Relaxed structures from a DFT study of NH on Te's site in free-standing monolayer 2H-MoTe2

They can include metastable forms and reference structures, such as a clean host or a free molecule. Learned potentials proposed many of the starting structures, and made any amorphous part.

A slab (HMo36NTe71, charge -2), relaxed in HSE06:
109
Lattice="21.0747 0 0 -10.5374 18.2512 0 0 0 20" pbc="T T F"
Te 0.001 1.879 7.92
Te 0.001 8.271 8.208
Te 3.475 2.029 8.316
Te 17.6 2.027 8.318
Te 5.235 5.073 8.343
Te 15.841 5.073 8.342
Te 10.539 14.142 8.34
Te -8.759 17.162 8.285
Te -5.265 17.237 8.335
Te 5.267 17.236 8.335
Te 8.762 17.162 8.285
Te 6.997 2.044 8.384
Te 10.538 2.046 8.386
Te 14.078 2.043 8.382
Te -1.668 5.028 8.423
Te 1.663 5.037 8.428
Te 8.771 5.067 8.391
Te 12.306 5.067 8.393
Te -3.452 8.116 8.391
Te 3.459 8.116 8.385
Te 6.993 8.097 8.401
Te 10.539 8.093 8.388
Te 14.084 8.097 8.399
Te -5.25 11.145 8.374
Te 5.253 11.146 8.374
Te 8.771 11.122 8.385
Te 12.307 11.122 8.386
Te -1.753 11.213 8.388
Te 1.756 11.209 8.393
Te -7.007 14.164 8.364
Te -3.506 14.221 8.377
Te 0.001 14.245 8.369
Te 3.509 14.22 8.376
Te 7.01 14.165 8.366
Te -1.759 17.267 8.384
Te 1.761 17.267 8.385
H 0.002 3.771 9.94
Mo 0.003 0.055 9.972
Mo -1.486 2.743 10.038
Mo 1.49 2.745 10.038
Mo 5.211 3.069 10.137
Mo 15.86 3.069 10.137
Mo 17.563 6.049 10.136
Mo 3.516 6.058 10.136
Mo -0.011 6.469 10.119
Mo -5.276 15.232 10.147
Mo 5.276 15.231 10.148
Mo 8.798 15.17 10.118
Mo 12.281 15.169 10.118
Mo -7.043 18.232 10.093
Mo 7.045 18.229 10.093
Mo 6.992 0.004 10.155
Mo 10.537 0.028 10.171
Mo 14.086 0.005 10.155
Mo 8.77 3.042 10.172
Mo 12.307 3.04 10.172
Mo 6.99 6.051 10.166
Mo 10.537 6.076 10.177
Mo 14.087 6.054 10.166
Mo -5.229 9.136 10.167
Mo 5.229 9.137 10.167
Mo 8.778 9.101 10.173
Mo 12.301 9.099 10.173
Mo -1.663 9.179 10.156
Mo 1.673 9.167 10.155
Mo 7.013 12.148 10.163
Mo 10.538 12.145 10.156
Mo -7.008 12.15 10.163
Mo -3.529 12.202 10.167
Mo -0.001 12.246 10.167
Mo 3.534 12.204 10.167
Mo -1.75 15.241 10.166
Mo 1.754 15.239 10.166
N 0.002 1.797 10.914
Te -1.628 4.939 11.783
Te 1.625 4.948 11.778
Te -8.849 17.271 11.849
Te 8.854 17.272 11.85
Te 3.358 2.015 11.887
Te 6.958 2.042 11.929
Te 14.117 2.041 11.931
Te 17.716 2.013 11.885
Te -3.437 8.086 11.919
Te 3.444 8.086 11.925
Te 6.986 8.093 11.94
Te 14.091 8.093 11.942
Te 8.776 11.138 11.946
Te 12.302 11.138 11.945
Te -1.753 11.201 11.94
Te 1.755 11.197 11.935
Te -7.036 14.204 11.926
Te -3.524 14.232 11.945
Te 3.526 14.231 11.946
Te 7.039 14.204 11.924
Te 10.539 14.184 11.926
Te -5.322 17.26 11.928
Te -1.775 17.27 11.946
Te 1.777 17.27 11.945
Te 5.324 17.259 11.928
Te 10.538 2.044 11.96
Te 5.204 5.057 11.956
Te 8.76 5.065 11.956
Te 12.316 5.065 11.954
Te 15.871 5.057 11.956
Te 10.539 8.097 11.963
Te -5.253 11.15 11.96
Te 5.256 11.151 11.961
Te 0.001 14.245 11.966
Te 0.001 8.225 12.08

A slab (HMo36NTe71), relaxed in rev-vdW-DF2:
109
Lattice="21.2289 0 0 -10.6145 18.3848 0 0 0 20" pbc="T T F"
Te -0.001 2.043 7.989
Te 7.072 2.047 8.33
Te 10.614 2.047 8.342
Te 14.157 2.047 8.331
Te 3.531 2.05 8.271
Te 17.698 2.051 8.272
Te -1.773 5.097 8.272
Te 1.772 5.097 8.271
Te 5.312 5.11 8.311
Te 8.846 5.108 8.346
Te 12.383 5.108 8.347
Te 15.917 5.109 8.311
Te -3.54 8.165 8.331
Te 0 8.179 8.297
Te 3.539 8.165 8.331
Te 7.078 8.171 8.346
Te 10.615 8.171 8.349
Te 14.151 8.171 8.346
Te -5.311 11.233 8.342
Te -1.772 11.235 8.336
Te 1.772 11.235 8.336
Te 5.311 11.233 8.341
Te 8.846 11.234 8.346
Te 12.383 11.234 8.346
Te -7.082 14.301 8.33
Te -3.539 14.297 8.336
Te 0 14.299 8.335
Te 3.539 14.297 8.336
Te 7.082 14.301 8.33
Te 10.615 14.295 8.31
Te -8.855 17.366 8.271
Te -5.3 17.359 8.296
Te -1.768 17.365 8.335
Te 1.768 17.365 8.336
Te 5.3 17.359 8.297
Te 8.855 17.367 8.271
Mo 0 0.176 9.998
Mo -1.617 2.976 9.999
Mo 1.617 2.976 9.998
Mo 3.526 0.007 10.076
Mo 7.058 -0.001 10.131
Mo 10.614 0.004 10.147
Mo 14.171 -0.001 10.131
Mo 17.704 0.007 10.076
Mo 5.271 3.073 10.114
Mo 8.837 3.063 10.15
Mo 12.391 3.063 10.15
Mo 15.958 3.072 10.115
Mo 0 6.113 10.076
Mo 3.527 6.092 10.114
Mo 7.064 6.121 10.148
Mo 14.165 6.122 10.148
Mo 17.702 6.092 10.115
Mo -1.759 9.176 10.132
Mo 1.759 9.176 10.132
Mo 5.302 9.186 10.15
Mo -7.08 12.264 10.15
Mo -3.542 12.254 10.147
Mo 0 12.255 10.144
Mo 3.542 12.254 10.147
Mo 7.08 12.264 10.149
Mo 10.614 12.271 10.148
Mo -5.316 15.337 10.131
Mo -1.77 15.321 10.144
Mo 1.77 15.321 10.144
Mo 5.316 15.337 10.131
Mo 8.871 15.349 10.114
Mo 12.358 15.349 10.114
Mo 10.614 6.13 10.159
Mo -5.303 9.186 10.15
Mo 8.847 9.192 10.159
Mo 12.383 9.192 10.159
N 0 2.043 10.986
Te 7.033 2.045 11.936
Te 14.195 2.045 11.937
Te 3.413 2.051 11.867
Te 17.816 2.051 11.868
Te -1.713 4.994 11.868
Te 1.713 4.993 11.867
Te 5.278 5.091 11.944
Te 15.95 5.09 11.945
Te -3.519 8.133 11.937
Te 0 8.123 11.929
Te 3.519 8.132 11.936
Te -1.768 11.22 11.947
Te 1.768 11.22 11.947
Te -7.1 14.336 11.936
Te -3.551 14.308 11.947
Te 3.551 14.308 11.947
Te 7.1 14.336 11.936
Te 10.614 14.333 11.944
Te -5.349 17.387 11.928
Te -1.783 17.37 11.947
Te 1.783 17.37 11.947
Te 5.349 17.387 11.929
Te -8.916 17.469 11.867
Te 8.916 17.468 11.867
H 0 2.043 12.011
Te 10.614 2.044 11.958
Te 8.835 5.103 11.962
Te 12.394 5.103 11.961
Te 7.067 8.164 11.961
Te 10.614 8.171 11.972
Te 14.161 8.164 11.962
Te -5.308 11.235 11.959
Te 5.308 11.235 11.958
Te 8.847 11.247 11.961
Te 12.382 11.247 11.961
Te 0 14.299 11.954

A slab (HMo36NTe71, charge -1, net moment 1 μB), relaxed in rev-vdW-DF2:
109
Lattice="21.2289 0 0 -10.6145 18.3848 0 0 0 20" pbc="T T F"
Te 0 2.048 7.99
Te 3.532 2.056 8.278
Te 7.072 2.054 8.336
Te 14.155 2.056 8.337
Te 17.695 2.059 8.278
Te -1.776 5.101 8.278
Te 1.774 5.1 8.276
Te 5.313 5.114 8.323
Te 15.915 5.115 8.325
Te -3.542 8.168 8.334
Te 0 8.18 8.297
Te 3.542 8.168 8.33
Te -5.312 11.235 8.348
Te -1.772 11.237 8.331
Te 1.773 11.238 8.329
Te 5.315 11.237 8.341
Te -7.082 14.303 8.332
Te -3.541 14.302 8.333
Te 0 14.305 8.325
Te 3.542 14.304 8.329
Te 7.085 14.305 8.328
Te 10.617 14.297 8.317
Te -8.856 17.368 8.276
Te -5.302 17.365 8.301
Te -1.769 17.373 8.335
Te 1.768 17.374 8.334
Te 5.302 17.368 8.299
Te 8.857 17.37 8.275
Te 10.614 2.056 8.351
Te 8.847 5.114 8.361
Te 12.381 5.115 8.363
Te 7.081 8.175 8.356
Te 10.616 8.174 8.364
Te 14.15 8.175 8.361
Te 8.85 11.236 8.355
Te 12.384 11.235 8.357
Mo 0.001 0.181 10
Mo -1.616 2.98 10.002
Mo 1.615 2.98 10.001
Mo 3.522 0.012 10.078
Mo 7.058 0.006 10.132
Mo 10.614 0.008 10.146
Mo 14.17 0.007 10.13
Mo 17.706 0.014 10.077
Mo 5.273 3.072 10.12
Mo 15.954 3.074 10.122
Mo 0 6.115 10.076
Mo 3.524 6.102 10.117
Mo 17.703 6.102 10.121
Mo -1.761 9.18 10.128
Mo 1.762 9.181 10.125
Mo 5.299 9.191 10.15
Mo -3.539 12.259 10.142
Mo 0.002 12.262 10.132
Mo 3.542 12.26 10.137
Mo 7.08 12.272 10.149
Mo -5.317 15.339 10.129
Mo -1.767 15.325 10.136
Mo 1.769 15.326 10.134
Mo 5.319 15.341 10.125
Mo 8.868 15.351 10.114
Mo 12.364 15.35 10.117
Mo 8.834 3.065 10.158
Mo 12.393 3.066 10.159
Mo 7.064 6.127 10.157
Mo 10.614 6.136 10.173
Mo 14.164 6.126 10.161
Mo -5.298 9.189 10.156
Mo 8.848 9.197 10.168
Mo 12.382 9.196 10.171
Mo -7.077 12.271 10.154
Mo 10.616 12.275 10.153
N 0 2.046 10.985
Te 7.031 2.046 11.941
Te 14.195 2.045 11.942
Te 3.41 2.055 11.868
Te 17.818 2.055 11.869
Te -1.712 4.998 11.867
Te 1.713 4.998 11.866
Te 5.274 5.095 11.945
Te 15.954 5.094 11.949
Te -3.513 8.14 11.939
Te 0.002 8.128 11.92
Te 3.516 8.141 11.934
Te -1.763 11.226 11.937
Te 1.768 11.226 11.934
Te -7.097 14.341 11.938
Te -3.547 14.313 11.939
Te 0.002 14.303 11.941
Te 3.551 14.313 11.935
Te 7.098 14.342 11.933
Te 10.615 14.339 11.943
Te -5.35 17.391 11.924
Te -1.783 17.371 11.941
Te 1.783 17.371 11.94
Te 5.35 17.391 11.922
Te -8.917 17.471 11.866
Te 8.917 17.472 11.865
H 0 2.046 12.01
Te 10.613 2.043 11.961
Te 8.832 5.106 11.969
Te 12.394 5.105 11.971
Te 7.063 8.172 11.964
Te 10.614 8.178 11.982
Te 14.165 8.171 11.969
Te -5.302 11.242 11.956
Te 5.305 11.243 11.951
Te 8.845 11.255 11.962
Te 12.385 11.254 11.966

A slab (HMo36NTe71, charge -2), relaxed in r2SCAN+rVV10:
109
Lattice="21.2375 0 0 -10.6187 18.3922 0 0 0 20" pbc="T T F"
Te 0 2.05 8.005
Te 3.535 2.06 8.303
Te 17.701 2.06 8.303
Te -1.776 5.108 8.304
Te 1.775 5.108 8.304
Te 0 8.19 8.338
Te -8.859 17.378 8.303
Te -5.302 17.374 8.338
Te 5.301 17.374 8.338
Te 8.858 17.377 8.303
Te 7.077 2.054 8.366
Te 10.618 2.054 8.386
Te 14.16 2.054 8.366
Te 5.314 5.119 8.355
Te 8.851 5.117 8.39
Te 12.386 5.117 8.39
Te 15.923 5.119 8.355
Te -3.542 8.178 8.366
Te 3.541 8.178 8.366
Te 7.08 8.183 8.39
Te 10.618 8.182 8.392
Te 14.157 8.183 8.39
Te -5.312 11.245 8.385
Te -1.772 11.247 8.377
Te 1.771 11.247 8.377
Te 5.312 11.245 8.385
Te 8.848 11.245 8.389
Te 12.389 11.245 8.39
Te -7.083 14.313 8.366
Te -3.54 14.311 8.377
Te 0 14.312 8.374
Te 3.539 14.311 8.377
Te 7.082 14.313 8.366
Te 10.618 14.307 8.354
Te -1.769 17.379 8.377
Te 1.768 17.379 8.377
Mo 0 0.187 10.003
Mo -1.614 2.981 10.003
Mo 1.613 2.981 10.003
Mo 3.52 0.018 10.089
Mo 17.716 0.018 10.089
Mo 5.278 3.073 10.131
Mo 15.958 3.073 10.131
Mo -3.525 6.111 10.131
Mo 0 6.116 10.089
Mo 3.525 6.111 10.131
Mo -5.322 15.347 10.15
Mo 5.321 15.347 10.15
Mo -8.865 15.361 10.13
Mo 8.865 15.361 10.13
Mo 7.062 0.012 10.15
Mo 10.618 0.009 10.169
Mo 14.175 0.012 10.15
Mo 8.836 3.068 10.171
Mo 12.401 3.068 10.171
Mo 7.068 6.131 10.169
Mo 10.618 6.142 10.182
Mo 14.169 6.131 10.169
Mo -5.299 9.195 10.171
Mo -1.766 9.186 10.15
Mo 1.765 9.186 10.15
Mo 5.298 9.195 10.171
Mo 8.852 9.202 10.182
Mo 12.385 9.202 10.182
Mo -7.082 12.282 10.17
Mo -3.541 12.268 10.168
Mo 0 12.271 10.165
Mo 3.541 12.268 10.168
Mo 7.081 12.282 10.17
Mo 10.618 12.282 10.168
Mo -1.769 15.333 10.165
Mo 1.768 15.333 10.165
N -0.001 2.051 10.979
Te 3.407 2.061 11.858
Te 7.035 2.052 11.939
Te 14.202 2.052 11.939
Te 17.83 2.061 11.858
Te -1.714 4.996 11.858
Te 1.713 4.996 11.858
Te 5.276 5.097 11.937
Te 15.961 5.097 11.937
Te -3.519 8.143 11.939
Te 0 8.128 11.921
Te 3.518 8.143 11.939
Te -1.768 11.23 11.946
Te 1.767 11.23 11.946
Te -3.554 14.323 11.946
Te 3.553 14.323 11.946
Te -7.103 14.35 11.938
Te 7.102 14.35 11.938
Te 10.618 14.351 11.936
Te -5.356 17.405 11.921
Te -1.786 17.384 11.947
Te 1.785 17.384 11.947
Te 5.355 17.405 11.921
Te -8.924 17.487 11.858
Te 8.923 17.487 11.858
H 0 2.049 11.995
Te 10.618 2.051 11.958
Te 8.838 5.111 11.962
Te 12.399 5.111 11.962
Te 7.068 8.175 11.961
Te 10.618 8.182 11.975
Te 14.168 8.175 11.961
Te -5.31 11.247 11.957
Te 5.309 11.247 11.957
Te 8.849 11.26 11.961
Te 12.387 11.26 11.961
Te 0 14.312 11.956

A slab (HMo36NTe71, charge -2, net moment 2 μB), relaxed in rev-vdW-DF2:
109
Lattice="21.2289 0 0 -10.6145 18.3848 0 0 0 20" pbc="T T F"
Te 0.003 2.046 7.989
Te 7.079 2.048 8.336
Te 14.158 2.047 8.34
Te 3.538 2.056 8.282
Te 17.697 2.055 8.287
Te -1.773 5.102 8.286
Te 1.778 5.103 8.284
Te 5.315 5.113 8.33
Te 15.921 5.112 8.335
Te -3.536 8.171 8.341
Te 0.003 8.182 8.317
Te 3.543 8.171 8.339
Te -7.076 14.303 8.338
Te 0.004 14.301 8.348
Te 7.082 14.302 8.339
Te 10.617 14.298 8.332
Te -8.852 17.365 8.282
Te -5.297 17.362 8.313
Te 5.303 17.362 8.317
Te 8.858 17.365 8.286
Te 10.619 2.048 8.362
Te 8.852 5.11 8.364
Te 12.386 5.11 8.366
Te 7.081 8.176 8.365
Te 10.619 8.174 8.362
Te 14.156 8.175 8.367
Te -5.306 11.236 8.363
Te -1.766 11.238 8.355
Te 1.774 11.238 8.354
Te 5.314 11.236 8.362
Te 8.848 11.237 8.366
Te 12.388 11.237 8.366
Te -3.534 14.3 8.353
Te 3.542 14.3 8.355
Te -1.764 17.366 8.352
Te 1.772 17.366 8.354
Mo 0.005 0.186 10
Mo -1.608 2.976 10.002
Mo 1.615 2.977 10.001
Mo 3.525 0.013 10.081
Mo 7.063 0.011 10.14
Mo 14.173 0.009 10.144
Mo 17.711 0.012 10.085
Mo 5.288 3.065 10.122
Mo 15.949 3.064 10.127
Mo -3.521 6.111 10.127
Mo 0.004 6.111 10.085
Mo 3.528 6.11 10.124
Mo -1.764 9.177 10.144
Mo 1.771 9.177 10.143
Mo -8.852 15.347 10.123
Mo -5.318 15.334 10.14
Mo 5.326 15.334 10.143
Mo 8.858 15.346 10.125
Mo 10.618 0.003 10.159
Mo 8.833 3.059 10.16
Mo 12.403 3.059 10.163
Mo 7.07 6.125 10.158
Mo 10.618 6.139 10.171
Mo 14.166 6.124 10.162
Mo -5.289 9.186 10.164
Mo 5.296 9.184 10.162
Mo 8.856 9.191 10.171
Mo 12.38 9.192 10.172
Mo -7.074 12.278 10.162
Mo -3.535 12.259 10.16
Mo 0.004 12.264 10.157
Mo 3.542 12.258 10.16
Mo 7.081 12.277 10.162
Mo 10.617 12.272 10.16
Mo -1.761 15.32 10.156
Mo 1.768 15.32 10.157
N 0.005 2.046 10.986
Te 7.037 2.045 11.948
Te 3.416 2.057 11.865
Te 17.822 2.057 11.869
Te -1.711 4.994 11.869
Te 1.72 4.994 11.867
Te 5.281 5.091 11.942
Te 15.956 5.091 11.947
Te 0.004 8.122 11.93
Te 3.521 8.136 11.95
Te -7.094 14.34 11.949
Te 10.619 14.339 11.943
Te -5.349 17.393 11.927
Te 5.355 17.391 11.931
Te -8.914 17.472 11.867
Te 8.924 17.471 11.867
H 0.004 2.045 12.011
Te 10.617 2.045 11.962
Te 14.197 2.045 11.952
Te 8.839 5.103 11.965
Te 12.396 5.104 11.967
Te -3.514 8.137 11.953
Te 7.07 8.167 11.966
Te 10.618 8.174 11.983
Te 14.166 8.169 11.967
Te -5.304 11.239 11.963
Te -1.763 11.222 11.954
Te 1.77 11.221 11.954
Te 5.311 11.237 11.963
Te 8.849 11.249 11.966
Te 12.387 11.251 11.966
Te -3.548 14.313 11.952
Te 0.003 14.302 11.966
Te 3.555 14.312 11.954
Te 7.101 14.338 11.951
Te -1.782 17.372 11.952
Te 1.787 17.372 11.954
